Relaxed structures: Cd3Mo on amorphous HfO2

The learned potential PET-MAD made the oxide and the electrode by melting and quenching. DFT then relaxed the atoms toward forces of 0.1 eV/Å.

A periodic stack of oxide and electrode (Cd45Hf42Mo15O84), relaxed in r2SCAN:
186
Lattice="10.5 0 0 0 10.5 0 0 0 27.4074" pbc="T T T"
O 9.695 0.33 0.146
O 6.848 0.922 0.157
O 6.154 5.034 0.166
Hf 2.931 1.893 0.319
O 4.054 3.626 0.253
O 1.468 6.003 0.32
Hf 6.261 2.942 0.82
O 8.242 3.557 0.765
O 1.379 8.523 1.019
Hf 5.378 10.362 0.996
Hf 5.665 6.978 1.057
O 4.172 8.682 1.064
O 9.684 5.586 1.234
O 3.792 6.242 1.271
O 6.82 8.883 1.253
O 9.439 8.36 1.411
O 2.122 0.516 1.623
Hf 10.326 3.67 1.624
O 4.678 1.702 1.723
O 1.962 3.091 1.814
Hf 0.124 10.103 1.78
O 7.321 6.292 2.057
Hf 0.46 6.943 2.066
Hf 3.48 4.516 2.256
O 10.3 1.723 2.376
O 5.484 4.223 2.368
O 7.02 2.28 2.796
Hf 7.918 8.231 2.917
O 8.723 10.215 2.875
O 5.413 10.244 3.028
O 0.898 5.028 3.051
O 2.182 7.527 3.328
O 5.399 7.655 3.345
Hf 3.795 8.89 3.263
Hf 1.926 1.547 3.439
Hf 7.12 4.605 3.526
O 9.028 3.73 3.639
O 9.565 7.255 3.736
Hf 8.702 1.48 3.807
O 0.857 10.16 3.778
Hf 5.313 1.666 3.905
O 3.496 2.895 3.864
O 3.658 5.403 4.017
O 3.402 0.291 4.283
O 7.236 6.171 4.724
O 0.717 2.413 4.752
O 5.899 3.72 4.867
Hf 0.302 4.302 4.862
O 7.538 8.673 4.856
O 6.973 1.054 5.008
Hf 2.55 6.737 5.202
O 3.717 8.426 5.31
O 9.354 0.579 5.534
Hf 4.054 4.038 5.62
Hf 5.773 7.472 5.609
O 0.804 7.625 5.748
Hf 0.408 9.663 5.705
O 2 4.816 5.804
Hf 8.912 7.063 5.808
O 4.419 1.892 5.998
O 9.559 5.188 6.142
O 4.455 6.037 6.255
Hf 7.638 10.115 6.306
Hf 3.836 0.057 6.398
O 5.628 9.524 6.414
O 9.303 8.885 6.72
O 1.846 10.467 6.737
O 7.217 7.246 7
Cd 9.885 3.613 7.812
Mo 1.289 1.608 8.911
Cd 4.279 2.208 8.943
Cd 4.617 5.062 8.923
Cd 8.763 0.285 9.171
Cd 7.144 6.667 9.24
Cd 6.001 10.257 9.157
Cd 7.187 3.009 9.443
Mo 1.913 3.864 9.448
Cd 2.009 6.833 9.424
Cd 3.083 9.981 9.823
Cd 9.809 5.552 9.912
Mo 9.991 2.564 10.313
Cd 4.598 7.64 10.472
Cd 9.225 8.087 10.97
Cd 0.463 10.289 11.066
Mo 2.247 2.259 11.212
Cd 4.877 1.15 11.698
Cd 3.496 5.077 11.803
Cd 6.573 9.141 11.935
Cd 7.909 1.132 12
Cd 8.28 3.95 12.243
Cd 0.658 4.576 12.173
Cd 6.471 6.152 12.322
Cd 1.421 7.887 12.583
Cd 0.05 1.826 13.148
Cd 2.622 0.068 13.257
Mo 4.354 7.867 13.464
Cd 9.367 6.517 13.62
Cd 5.517 2.936 13.798
Cd 8.982 9.42 13.827
Mo 2.564 3.283 14.098
Cd 6.052 0.085 14.368
Mo 2.024 5.73 14.438
Mo 4.472 5.595 14.475
Mo 6.541 7.712 14.805
Cd 10.183 4.086 15.043
Cd 7.296 4.812 15.021
Cd 8.447 1.783 15.318
Mo 2.731 8.468 15.344
Cd 0.666 0.19 15.475
Cd 3.458 0.94 15.986
Cd 10.495 7.754 16.094
Mo 4.991 8.693 16.397
Mo 4.426 3.714 16.482
Mo 2.068 3.641 16.572
Cd 7.926 9.604 16.679
Mo 2.764 6.373 16.796
Mo 5.309 6.166 16.863
Cd 6.074 1.367 17.114
Cd 8.186 6.541 17.206
Cd 9.776 2.975 17.81
Cd 2.063 9.082 18.035
Cd 6.881 3.99 18.141
Cd 0.338 5.791 18.266
Cd 1.851 1.46 18.395
Cd 9.866 10.423 18.728
Cd 3.343 4.543 18.997
Cd 5.697 9.6 19.041
Cd 4.032 7.28 19.273
O 7 4.66 20.47
O 10.118 6.284 20.486
O 2.546 1.039 20.714
O 7.316 7.982 20.985
Hf 8.137 6.206 21.085
O 5.366 10.21 21.264
Hf 1.082 2.234 21.391
O 1.609 4.137 21.454
O 9.741 1.963 21.878
O 4.333 2.927 21.935
Hf 3.966 0.863 22.081
Hf 5.968 4.148 22.123
Hf 0.771 5.969 22.119
Hf 6.733 9.192 22.444
O 8.704 9.982 22.559
O 2.83 6.144 22.686
O 6.94 5.768 22.782
O 9.356 5.756 22.755
O 7.368 3.137 23.044
O 2.814 9.766 22.976
O 2.065 2.052 23.164
O 0.791 7.823 23.18
Hf 8.507 1.4 23.329
Hf 2.877 4.042 23.327
O 6.577 0.583 23.453
O 5.084 8.146 23.597
Hf 2.944 7.865 23.778
O 4.782 4.61 23.863
O 0.954 4.758 23.87
O 7.828 8.095 23.934
Hf 9.778 8.924 23.973
Hf 8.408 4.681 24.117
O 4.23 1.114 24.234
O 0.215 0.265 24.413
O 9.33 2.864 24.644
Hf 2.428 0.344 24.709
Hf 6.321 7.436 25.08
O 6.945 5.391 25.306
O 8.272 0.613 25.38
Hf 5.955 0.88 25.411
O 2.855 3.983 25.425
O 2.172 6.686 25.388
O 2.742 9.054 25.56
O 9.51 5.397 25.752
Hf 4.871 4.569 25.919
Hf 1.069 5.027 25.882
O 9.574 8.61 25.879
Hf 10.105 1.572 26.009
O 5.998 2.849 26.037
O 6.286 9.387 25.978
O 1.644 1.359 26.27
O 4.712 6.778 26.302
O 4.251 0.658 26.785
O 7.393 7.338 26.92
Hf 8.191 9.43 27.002
O 0.277 3.338 27.071
Hf 2.73 7.558 27.198
Hf 8.17 5.5 27.316

A periodic stack of oxide and electrode (Cd45Hf42Mo15O84), relaxed in r2SCAN:
186
Lattice="10.5 0 0 0 10.5 0 0 0 27.0214" pbc="T T T"
O 2.672 7.649 0.325
Hf 4.713 5.326 0.443
Hf 0.936 0.66 0.499
O 9.133 0.488 0.699
Hf 7.808 3.468 0.727
O 7.189 8.968 0.73
O 9.104 7.182 0.815
O 6.816 5.211 0.915
O 0.411 9.157 0.996
Hf 3.701 2.425 1.086
O 5.126 0.71 1.192
O 5.096 7.093 1.45
Hf 0.832 7.169 1.371
O 1.693 2.99 1.477
Hf 7.135 7.169 1.645
Hf 3.899 8.942 1.577
O 2.508 10.373 1.68
O 7.121 2.158 2.128
O 9.436 3.212 2.051
O 4.107 4.298 2.054
O 0.442 0.976 2.518
Hf 8.928 1.169 2.646
O 0.622 5.624 2.729
O 2.409 7.911 2.889
O 3.987 2.008 3.096
O 10.322 8.039 3.15
Hf 5.804 0.98 3.166
O 7.531 10.354 3.191
Hf 0.625 3.553 3.354
O 7.036 7.861 3.444
O 4.72 9.606 3.352
Hf 1.019 9.719 3.37
O 7.753 5.472 3.698
Hf 4.216 3.807 4.093
O 2.345 4.481 4.228
Hf 9.779 6.468 4.303
O 8.881 2.111 4.439
O 4.693 5.77 4.404
Hf 2.597 6.553 4.423
O 6.086 2.883 4.54
O 9.849 10.246 4.525
O 9.89 4.46 4.786
O 2.375 10.252 4.806
O 1.038 2.246 4.86
Hf 7.927 3.827 4.965
Hf 6.479 6.574 5.005
Hf 7.833 9.338 4.976
O 6.057 0.377 5.189
O 0.905 6.76 5.429
Hf 4.351 9.438 5.37
O 8.537 7.494 5.472
O 3.42 7.761 5.698
O 6.079 8.385 5.824
O 3.9 2.804 5.934
Hf 2.317 1.358 6.061
Hf 9.563 1.226 6.153
O 7.06 5.115 6.234
Hf 5.648 1.849 6.488
O 8.379 10.276 6.645
O 7.768 2.481 6.687
O 4.08 0.4 6.764
O 0.784 0.867 7.168
Cd 0.878 6.985 7.769
Cd 0.282 4.096 8.147
Cd 6.105 5.063 8.375
Cd 3.495 5.976 8.463
Cd 5.807 7.973 8.56
Cd 6.977 0.023 8.781
Mo 8.053 2.841 8.931
Cd 10.385 0.88 9.437
Cd 8.904 6.161 9.575
Cd 5.232 2.434 9.739
Cd 3.135 0.432 10.097
Cd 2.4 3.185 10.122
Cd 1.078 8.816 10.113
Mo 1.352 5.904 10.467
Cd 3.843 8.055 10.714
Mo 9.912 3.648 10.774
Cd 8.536 9.064 10.824
Mo 7.088 4.324 10.936
Mo 8.048 1.615 10.988
Mo 6.603 6.889 11.347
Cd 4.155 5.155 11.475
Cd 5.838 10.166 11.67
Cd 0.34 1.412 12.316
Cd 9.383 6.342 12.425
Mo 1.169 4.446 12.469
Mo 1.697 7.069 12.587
Cd 2.416 9.895 12.733
Cd 5.829 2.577 12.782
Mo 8.764 3.49 12.89
Cd 2.97 2.312 13.191
Mo 6.653 5.509 13.246
Cd 10.213 8.99 13.309
Cd 4.42 7.72 13.492
Cd 7.325 8.439 13.777
Cd 8.346 0.747 13.905
Cd 3.857 4.885 14.349
Cd 4.847 0.457 14.422
Cd 0.169 2.829 14.963
Cd 0.816 5.692 15.016
Mo 2.045 8.303 15.212
Cd 7.016 3.175 15.37
Cd 8.534 5.704 15.538
Cd 2.191 0.819 15.74
Cd 5.873 6.78 15.841
Cd 10.192 9.821 16.095
Mo 4.045 9.094 16.45
Cd 6.831 10.184 16.396
Cd 2.336 3.655 16.697
Mo 3.022 6.627 16.736
Cd 8.992 1.714 17.146
Cd 4.94 4.418 17.314
Cd 0.201 7.163 17.474
Cd 4.28 1.182 17.853
Mo 2.123 9.308 18.035
Cd 10.345 4.219 18.229
Cd 7.427 3.819 18.304
Cd 8.691 9.171 18.442
Cd 5.982 8.17 18.469
Mo 3.157 7.495 18.99
Cd 8.38 6.378 19.116
O 1.529 10.447 19.736
O 3.815 4.663 20.076
O 4.154 1.383 20.258
Hf 1.939 4.745 20.408
O 1.801 6.757 20.42
Hf 0.92 8.61 20.611
O 9.493 9.374 20.608
O 4.638 7.378 20.911
O 1.433 2.778 20.977
Hf 5.355 5.383 21.076
Hf 2.438 1.008 21.192
O 6.158 3.439 21.253
O 7.823 1.256 21.395
Hf 5.776 1.401 21.568
O 6.118 9.831 21.616
O 9.548 4.303 21.765
O 2.328 9.372 21.925
Hf 8.254 9.86 22.012
Hf 4.407 8.927 22.135
O 7.186 5.597 22.184
Hf 9.12 6.469 22.198
O 0.124 7.831 22.444
O 1.923 4.818 22.452
Hf 7.773 3.551 22.594
O 4.079 0.613 22.675
O 7.79 7.904 22.848
Hf 0.55 3.299 22.874
O 4.646 5.492 22.937
O 1.603 1.502 23.2
O 6.55 1.983 23.396
O 9.634 10.293 23.435
O 9.287 2.577 23.719
O 4.971 8.153 23.848
O 9.413 5.637 23.93
Hf 6.36 6.519 23.989
Hf 0.629 8.974 24.096
Hf 2.999 5.062 24.249
O 3.912 3.096 24.325
O 6.851 4.409 24.348
O 2.199 6.934 24.437
Hf 3.135 1.143 24.534
O 1.262 3.947 24.697
O 2.542 9.619 24.73
Hf 5.792 2.846 25.029
Hf 9.182 1.191 25.175
O 5.054 0.882 25.281
O 10.049 7.943 25.388
O 4.656 6.137 25.488
Hf 3.537 7.969 25.491
O 7.892 10.084 25.493
O 7.379 6.881 25.638
O 0.15 10.3 25.728
Hf 9.213 6.096 25.823
O 7.45 2.057 26.199
O 0.046 2.15 26.357
O 2.637 1.504 26.519
O 9.205 4.251 26.566
O 2.977 4.497 26.597
Hf 6.227 10.477 26.629
Hf 0.979 3.917 26.721
O 4.729 9.129 26.697
O 0.601 5.885 26.861
Hf 9.105 9.088 26.895
O 5.315 3.318 27.016

A periodic stack of oxide and electrode (Cd45Hf42Mo15O84), relaxed in r2SCAN:
186
Lattice="10.5 0 0 0 10.5 0 0 0 26.9012" pbc="T T T"
Hf 3.367 8.964 0.032
Hf 8.605 4.491 0.069
Hf 8.484 9.386 0.25
O 2.154 0.187 0.466
O 9.999 8.126 0.622
Hf 5.906 6.758 0.658
O 2.351 5.476 0.946
O 4.694 10.471 0.866
O 2.545 2.859 0.976
O 7.386 0.661 1.083
O 10.367 5.039 1.173
O 6.942 8.543 1.344
O 7.626 5.845 1.394
O 1.883 7.9 1.399
O 0.167 2.154 1.475
O 4.349 7.938 1.459
O 5.026 2.334 1.65
O 8.237 3.416 1.761
O 9.469 10.134 2.045
Hf 3.109 1.033 2.113
Hf 1.242 3.862 2.196
Hf 8.877 1.598 2.437
O 5.136 5.904 2.429
Hf 6.217 10.081 2.53
Hf 0.286 8.603 2.579
Hf 3.206 6.782 2.698
Hf 5.034 3.935 2.794
O 1.753 10.19 2.951
O 2.936 4.606 3.222
Hf 8.311 5.33 3.211
O 9.417 7.166 3.283
O 4.454 0.085 3.432
O 7.185 1.151 3.506
O 2.073 2.175 3.598
O 9.865 4.077 3.793
O 6.679 4.198 3.936
O 1.6 7.194 3.909
O 4.266 7.845 4.226
O 6.796 9.315 4.329
O 9.674 1.38 4.404
O 4.549 2.91 4.4
O 10.362 9.312 4.526
Hf 1.139 0.424 4.716
O 7.407 6.58 4.74
Hf 8.876 7.997 5.147
Hf 4.571 9.689 5.302
Hf 7.678 0.503 5.394
Hf 2.802 3.418 5.36
O 3.537 5.58 5.549
Hf 5.454 6.626 5.451
Hf 9.953 3.195 5.646
O 1.096 4.64 5.59
O 2.703 10.121 5.69
Hf 1.718 6.462 5.769
O 7.96 2.499 5.938
Hf 5.964 3.163 5.873
O 5.797 0.804 6.041
O 1.169 2.135 5.969
O 10.223 6.997 6.205
O 8.435 9.485 6.44
O 5.917 5.018 6.549
O 5.3 8.211 6.595
O 4.062 2.904 6.826
Mo 9.881 5.564 7.678
Cd 7.734 3.867 8.405
Mo 5.16 1.874 8.531
Cd 4.615 5.009 8.584
Cd 8.44 8.553 8.696
Cd 5.45 9.213 8.742
Cd 2.705 0.118 8.853
Cd 1.97 5.906 8.932
Cd 0.331 3.375 9.111
Cd 10.36 0.535 9.224
Cd 7.662 1.001 9.618
Mo 9.378 6.079 9.71
Cd 0.758 8.407 9.655
Cd 3.02 2.887 10.091
Mo 5.863 3.2 10.5
Cd 6.569 6.299 10.546
Mo 4.956 0.634 10.745
Cd 8.708 3.572 11.234
Cd 3.915 8.275 11.22
Cd 6.955 9.159 11.558
Cd 1.07 6.348 11.743
Cd 3.976 5.299 11.778
Cd 2.241 0.646 11.965
Mo 1.073 3.517 12.064
Cd 9.631 1.076 12.242
Mo 6.51 1.635 12.4
Cd 0.541 8.932 12.711
Cd 8.514 7.148 12.862
Mo 4.054 2.666 13.027
Cd 6.784 4.45 13.141
Cd 4.732 10.077 13.47
Mo 9.948 4.716 13.687
Mo 2.16 4.883 14.105
Cd 3.115 7.685 14.085
Mo 1.079 2.252 14.231
Cd 7.498 10.127 14.338
Mo 0.269 6.901 14.843
Cd 8.638 2.377 14.986
Cd 4.891 5.142 15.087
Cd 6 7.772 15.093
Cd 10.231 10.293 15.082
Cd 2.624 0.009 15.193
Cd 5.769 2.123 15.179
Mo 3.019 2.992 15.493
Cd 7.946 5.535 15.601
Mo 0.259 4.099 15.897
Mo 2.251 6.023 16.285
Cd 8.625 8.202 16.305
Cd 3.775 8.507 17.031
Cd 1.069 1.51 17.262
Cd 0.908 8.694 17.27
Cd 4.178 0.98 17.445
Cd 6.949 2.018 17.744
Cd 6.44 9.528 17.668
Cd 10.288 6.101 17.906
Cd 9.175 0.03 18.08
Cd 2.297 4.001 18.272
Cd 9.385 3.287 18.395
Cd 4.399 6.058 18.351
Cd 6.932 4.925 18.704
O 0.262 7.145 20.188
Hf 0.929 9.05 20.314
O 2.907 9.08 20.36
O 4.589 0.852 20.631
O 2.86 3.533 20.557
O 0.992 0.713 20.831
O 9.396 3.032 20.765
O 6.226 8.401 20.889
O 9.502 9.616 20.939
O 7.669 0.837 21.11
Hf 2.743 1.657 21.14
O 6.544 3.6 21.106
O 8.313 5.849 21.233
Hf 4.481 9.396 21.47
Hf 9.637 1.206 21.562
O 4.46 5.875 21.6
Hf 6.314 6.447 21.563
Hf 6.019 1.807 21.78
Hf 10.423 6.621 22.033
Hf 8.243 4.005 22.113
Hf 7.858 9.343 22.102
Hf 3.271 4.499 22.307
O 1.147 8.274 22.422
O 3.026 0.172 22.648
O 1.427 5.281 22.622
O 4.242 2.511 22.673
O 5.962 10.349 22.796
O 1.83 2.678 22.911
O 9.131 7.83 22.999
O 9.579 2.547 23.223
O 4.077 8.42 23.22
O 8.761 0.184 23.339
O 6.785 5.3 23.338
O 6.69 7.816 23.266
O 9.501 5.168 23.437
O 6.966 2.682 23.551
Hf 2.246 9.078 23.883
Hf 0.559 3.883 24.067
Hf 3.14 1.512 24.258
O 3.949 4.632 24.309
Hf 8.155 6.691 24.431
Hf 5.739 9.122 24.584
O 1.434 0.316 24.72
Hf 8.389 1.627 24.751
Hf 5.874 4.175 24.871
O 3.919 10.164 25.147
O 6.72 0.329 25.4
O 1.878 2.702 25.411
O 1.459 5.183 25.438
O 4.527 2.463 25.572
O 1.994 8.025 25.629
O 7.672 8.339 25.57
O 9.777 3.085 25.695
O 7.071 5.551 25.833
O 9.53 6.123 25.868
O 4.984 7.892 26
O 9.472 0.459 26.147
O 7.167 2.948 26.139
Hf 3.075 4.245 26.324
Hf 0.746 1.367 26.516
Hf 5.817 1.483 26.847
O 4.917 4.915 26.795
Hf 0.79 6.598 26.826
